Relaxed crystal structures

Al15CrN16 (P3m1), relaxed in r2SCAN:
{"group": "P3m1", "cell": {"a": 6.244, "c": 9.944}, "sites": [["Cr", "1a", 0, 0, -0.0058], ["Al", "3d", 0.5002, 0.4998, 0.0009], ["Al", "1a", 0, 0, 0.5006], ["Al", "3d", 0.5002, 0.4998, 0.4992], ["Al", "1c", "2/3", "1/3", 0.25], ["Al", "3d", 0.1668, 0.8332, 0.2498], ["Al", "1c", "2/3", "1/3", 0.7497], ["Al", "3d", 0.1682, 0.8318, 0.7489], ["N", "1a", 0, 0, 0.1932], ["N", "3d", 0.5, 0.5, 0.1918], ["N", "1a", 0, 0, 0.6938], ["N", "3d", 0.5004, 0.4996, 0.6899], ["N", "1c", "2/3", "1/3", 0.4407], ["N", "3d", 0.1665, 0.8335, 0.4415], ["N", "1c", "2/3", "1/3", 0.9412], ["N", "3d", 0.173, 0.827, 0.9393]]}

CrTi5N6 (C2/m), relaxed in r2SCAN:
{"group": "C2/m", "cell": {"a": 5.167, "b": 8.958, "c": 5.165, "beta": 109.56}, "sites": [["Cr", "2b", 0, 0.5, 0], ["Ti", "2c", 0, 0, 0.5], ["Ti", "4h", 0, 0.6625, 0.5], ["Ti", "4g", 0, 0.1664, 0], ["N", "4i", 0.2543, 0, 0.2455], ["N", "8j", 0.247, 0.3357, 0.2491]]}
